Relaxed point defects in Sr2CuAsTe (P63/mmc)

Each is one defect in a periodic cell, named by the atoms that it adds and removes. Nearby atoms may have rearranged, and its site needn't be the most stable one. Unless it was free, the lattice is the bulk crystal's, which may come from another functional.

One Te vacancy (As14Cu14Sr28Te13), relaxed in r2SCAN+rVV10:
69
Lattice="-8.7536 -7.5809 0 10.942 -3.7904 0 0 0 16.4964" pbc="T T T"
Te -4.414 -7.571 0.001
Te 0.01 -7.618 0.001
Te 4.349 -7.608 -0.001
Te -2.161 -3.763 0.001
Te 2.178 -3.753 -0.001
Te 6.603 -3.8 -0.001
Sr 2.187 -8.9 2.036
Sr -2.207 -8.844 2.049
Sr 0.009 -5.07 2.049
Sr 4.377 -5.054 2.04
Sr -4.367 -5.038 2.049
Sr 8.802 -5.028 2.036
Sr 2.141 -1.234 2.036
Cu 0 0 4.034
As -0.01 -10.104 4.116
Cu -4.382 -7.578 4.117
Cu 0 -7.587 4.117
Cu 4.379 -7.58 4.113
As -6.557 -6.311 4.116
As -2.188 -6.317 4.115
As 2.191 -6.328 4.107
As 6.573 -6.31 4.107
Cu -2.183 -3.787 4.117
Cu 2.188 -3.792 4.113
Cu 6.564 -3.789 4.113
As 0.002 -2.537 4.116
As 4.366 -2.524 4.107
Sr 2.188 -8.856 6.195
Sr -2.196 -8.844 6.206
Sr 0.003 -5.061 6.206
Sr 4.377 -5.054 6.201
Sr -4.372 -5.048 6.206
Sr 8.765 -5.049 6.195
Sr 2.178 -1.257 6.195
Te -4.382 -7.578 8.25
Te 0 -7.587 8.25
Te 4.372 -7.583 8.247
Te -2.183 -3.788 8.25
Te 2.189 -3.785 8.247
Te 6.57 -3.794 8.247
Te 0 0 8.248
Sr 0.01 -10.115 10.301
Sr -6.576 -6.323 10.301
Sr -2.188 -6.317 10.295
Sr 2.185 -6.31 10.29
Sr 6.561 -6.324 10.29
Sr 0.001 -2.515 10.301
Sr 4.384 -2.528 10.29
As -2.178 -8.847 12.39
As 2.187 -8.834 12.381
Cu -4.375 -7.582 12.383
Cu 0 -7.579 12.383
Cu 4.372 -7.584 12.38
As -4.385 -5.062 12.39
As 4.377 -5.054 12.381
As 8.746 -5.061 12.381
As -0.003 -5.043 12.39
Cu -2.19 -3.791 12.383
Cu 2.188 -3.784 12.38
Cu 6.571 -3.793 12.38
As 2.198 -1.267 12.381
Cu 0 0 12.462
Sr 2.179 -6.301 14.448
Sr 6.556 -6.334 14.448
Sr 4.396 -2.527 14.448
Sr 0.047 -10.137 14.46
Sr -6.614 -6.343 14.46
Sr -2.188 -6.317 14.456
Sr 0.002 -2.472 14.46
